Relaxed structures from a DFT study of one Ne atom in amorphous sp²-bonded BN

They can include metastable forms, forms that only their symmetry keeps from distorting, and reference structures, such as a clean host or a free molecule. Many lattices were held, and may come from another functional. Learned potentials proposed many of the starting structures, and made any amorphous part.

A cell of the film with one added Ne (66 B, 66 N and 1 Ne atoms), relaxed in r2SCAN+rVV10:
133
Lattice="10.7095 0.0371 0.2202 0.0365 11.1966 -0.1122 0.2202 -0.1127 10.8775" pbc="T T T"
N 2.177 4.292 0.026
N 4.508 5.312 0.059
N 5.909 3.233 0.166
N 3.978 1.615 0.27
N 2.66 7.039 0.325
N 6.747 0.864 0.408
B 6.999 2.321 0.491
B 9.304 7.538 0.496
B 9.753 3.094 0.586
B 5.715 4.617 0.61
B 3.446 8.211 0.556
N 8.217 2.972 0.844
N 10.303 1.662 0.858
B 3.535 6.004 0.914
N 5.862 9.766 0.854
B 9.826 9.868 0.892
N 8.537 6.483 1.234
B 2.271 3.57 1.261
N 10.121 8.467 1.257
B 6.6 11.012 1.27
B 0.697 1.59 1.498
B 3.81 1.951 1.665
B 5.587 8.592 1.72
N 6.497 5.083 1.762
B 7.16 6.409 1.778
N 4.194 8.19 1.808
N 3.594 3.401 1.89
N 9.76 4.223 1.86
B 9.6 5.73 1.898
N 1.175 2.927 1.985
B 8.39 3.571 2.075
N 9.66 10.652 2.111
N 1.203 0.405 2.192
N 3.614 5.807 2.365
N 6.521 7.601 2.417
B 0.141 3.759 2.506
B 10.705 7.96 2.544
N 7.231 11.138 2.602
B 4.088 4.449 2.697
N 10.562 6.496 2.703
N 3.645 1.045 2.765
B 3.71 7.169 2.807
B 8.447 10.399 2.846
B 10.736 11.072 2.899
B 2.426 0.316 2.996
B 6.449 4.195 2.992
N 7.656 3.471 3.336
N 0.918 8.549 3.319
N 5.194 4.066 3.624
B 0.34 5.797 3.688
N 0.104 4.365 3.788
B 5.994 7.706 3.798
B 6.783 0.567 3.941
B 1.111 9.909 3.9
B 4.355 1.292 4.042
N 8.546 9.574 4.035
N 2.389 10.636 4.029
B 1.728 7.593 4.105
N 3.159 7.624 4.102
N 6.122 9.08 4.283
N 5.404 0.334 4.407
N 10.681 10.822 4.382
B 8.106 2.698 4.535
N 1.089 6.463 4.742
N 5.311 6.785 4.694
B 5.212 10.116 4.686
N 7.786 1.331 4.84
B 7.475 8.997 4.784
B 4.661 3.612 4.913
B 9.447 10.281 4.889
N 3.942 2.366 4.975
B 4.035 7.343 5.156
B 10.286 4.116 5.289
B 3.052 10.819 5.309
B 5.75 5.683 5.479
N 8.904 3.498 5.569
N 4.112 9.88 5.553
N 7.187 5.733 5.795
B 1.406 5.605 5.912
N 4.752 4.608 5.98
N 0.387 4.624 6.102
N 7.795 8.349 6.087
B 8.269 0.773 6.212
B 3.228 2.005 6.193
N 8.847 10.603 6.202
B 7.894 4.561 6.265
N 2.85 0.614 6.468
B 7.618 6.99 6.583
N 3.784 7.687 6.566
B 3.809 9.112 6.718
B 3.504 4.465 6.772
N 2.517 5.602 6.925
B 8.427 9.384 6.936
Ne 5.67 1.309 7.212
B 8.957 2.967 7.19
N 3.13 3.053 7.197
N 8.328 1.639 7.334
B 2.968 6.926 7.447
N 8.077 4.196 7.598
B 10.67 4.383 7.653
B 3.164 0.072 7.807
N 10.318 3.038 7.859
N 8.079 6.738 7.938
N 3.342 9.801 7.91
B 8.647 5.412 8.111
N 8.799 9.079 8.326
N 10.054 5.44 8.429
B 3.44 2.492 8.497
B 8.564 1.045 8.615
N 3.386 1.052 8.835
N 2.69 7.523 8.77
B 8.771 7.721 8.755
N 7.778 11.106 8.92
B 3.307 8.861 9.05
B 10.28 2.708 9.233
B 8.84 10.139 9.32
N 4.215 3.322 9.4
N 9.565 1.471 9.539
B 10.482 6.278 9.457
N 5.354 10.89 9.644
N 1.043 5.875 9.852
B 2.193 6.778 9.934
N 9.572 7.324 9.92
B 6.68 0.165 9.968
B 4.207 0.641 9.965
N 10.723 3.558 10.306
B 3.765 4.36 10.264
B 1.101 4.496 10.25
N 3.901 9.073 10.393
B 4.888 2.635 10.502
N 9.689 10.422 10.518
B 5.119 9.852 10.606
B 9.899 0.706 10.725

A cell of the film (66 B and 66 N atoms), relaxed in r2SCAN+rVV10:
132
Lattice="10.7095 0.0371 0.2202 0.0365 11.1966 -0.1122 0.2202 -0.1127 10.8775" pbc="T T T"
N 2.539 6.984 0.224
N 3.941 1.635 0.323
N 5.939 3.152 0.431
B 9.394 7.609 0.436
N 6.766 0.769 0.455
B 9.691 2.691 0.452
B 6.188 4.604 0.512
B 3.464 8.054 0.465
N 10.381 1.408 0.715
B 7.06 2.195 0.656
N 1.644 4.694 0.746
N 8.303 2.84 0.94
N 5.845 9.686 0.867
B 9.866 9.833 0.856
B 2.508 5.811 1.048
N 10.311 8.492 1.186
N 8.554 6.752 1.254
B 6.583 10.921 1.302
B 0.585 1.459 1.542
B 1.893 3.558 1.582
B 3.66 1.915 1.702
N 4.163 8.07 1.722
B 5.545 8.502 1.683
N 6.91 4.974 1.774
B 7.257 6.465 1.785
N 3.286 3.319 1.936
B 8.192 3.9 1.957
B 9.542 5.982 2.044
N 0.755 2.821 2.092
N 9.48 4.589 2.056
N 9.636 10.593 2.091
N 1.182 0.32 2.224
N 3.382 5.74 2.237
B 0.083 8.022 2.339
N 6.431 7.505 2.407
B 3.918 4.429 2.566
N 7.214 11.07 2.624
B 10.534 3.908 2.748
B 3.675 7.085 2.694
N 3.599 0.997 2.794
N 10.571 6.659 2.802
B 8.432 10.333 2.836
B 10.693 11.007 2.915
B 6.421 4.157 3.009
B 2.375 0.308 3.069
N 7.562 3.406 3.368
N 0.98 8.619 3.371
N 5.079 4.134 3.453
B 0.313 5.904 3.761
B 5.969 7.689 3.783
B 6.785 0.549 3.941
B 4.353 1.291 4.034
N 10.798 4.513 4.019
N 3.198 7.548 4.034
N 8.537 9.497 4.018
B 1.094 9.951 3.989
B 1.765 7.617 4.135
N 6.095 9.074 4.228
N 2.329 10.718 4.155
N 5.397 0.339 4.394
N 10.614 10.815 4.393
B 8.09 2.662 4.509
B 5.203 10.117 4.65
N 5.343 6.785 4.703
N 7.787 1.292 4.836
B 4.646 3.671 4.791
N 1.095 6.527 4.826
B 7.441 8.953 4.752
N 3.983 2.405 4.941
B 9.394 10.242 4.889
B 4.055 7.334 5.12
B 10.325 4.114 5.29
B 5.805 5.684 5.441
B 3.086 10.881 5.366
N 8.938 3.462 5.549
N 4.121 9.905 5.541
N 7.242 5.707 5.725
N 4.821 4.623 5.894
B 1.444 5.597 5.927
N 0.463 4.563 6.114
N 7.738 8.311 6.058
B 8.219 0.741 6.199
B 3.379 2.06 6.221
B 7.921 4.522 6.204
N 8.772 10.564 6.191
N 2.989 0.69 6.517
B 7.614 6.951 6.547
N 3.782 7.724 6.519
B 3.601 4.508 6.724
B 3.824 9.145 6.704
N 2.593 5.605 6.88
B 8.346 9.344 6.911
B 8.926 2.934 7.171
N 3.331 3.119 7.229
N 8.27 1.614 7.326
B 2.982 6.947 7.395
N 8.028 4.152 7.549
B 10.663 4.346 7.643
B 3.309 0.146 7.84
N 10.28 3.014 7.879
N 8.051 6.694 7.905
N 3.394 9.844 7.916
B 8.595 5.363 8.074
N 8.708 9.033 8.293
N 9.996 5.384 8.387
B 3.647 2.611 8.53
B 8.509 1.021 8.599
N 2.651 7.532 8.697
B 8.74 7.676 8.725
N 3.577 1.165 8.841
N 7.736 11.085 8.914
B 3.321 8.844 9.013
B 10.255 2.7 9.251
B 8.767 10.071 9.283
B 10.464 6.239 9.377
N 9.545 1.426 9.517
N 4.351 3.457 9.546
B 5.065 4.62 9.731
N 1.019 5.806 9.738
N 5.341 10.866 9.711
B 2.115 6.747 9.824
N 9.604 7.313 9.857
B 6.676 0.127 10.006
B 4.277 0.687 10.012
N 3.951 8.947 10.338
N 10.672 3.493 10.423
N 5.864 5.4 10.424
B 0.903 4.573 10.507
N 9.652 10.304 10.451
B 9.93 0.531 10.598
B 5.116 9.778 10.615
B 4.874 2.704 10.741
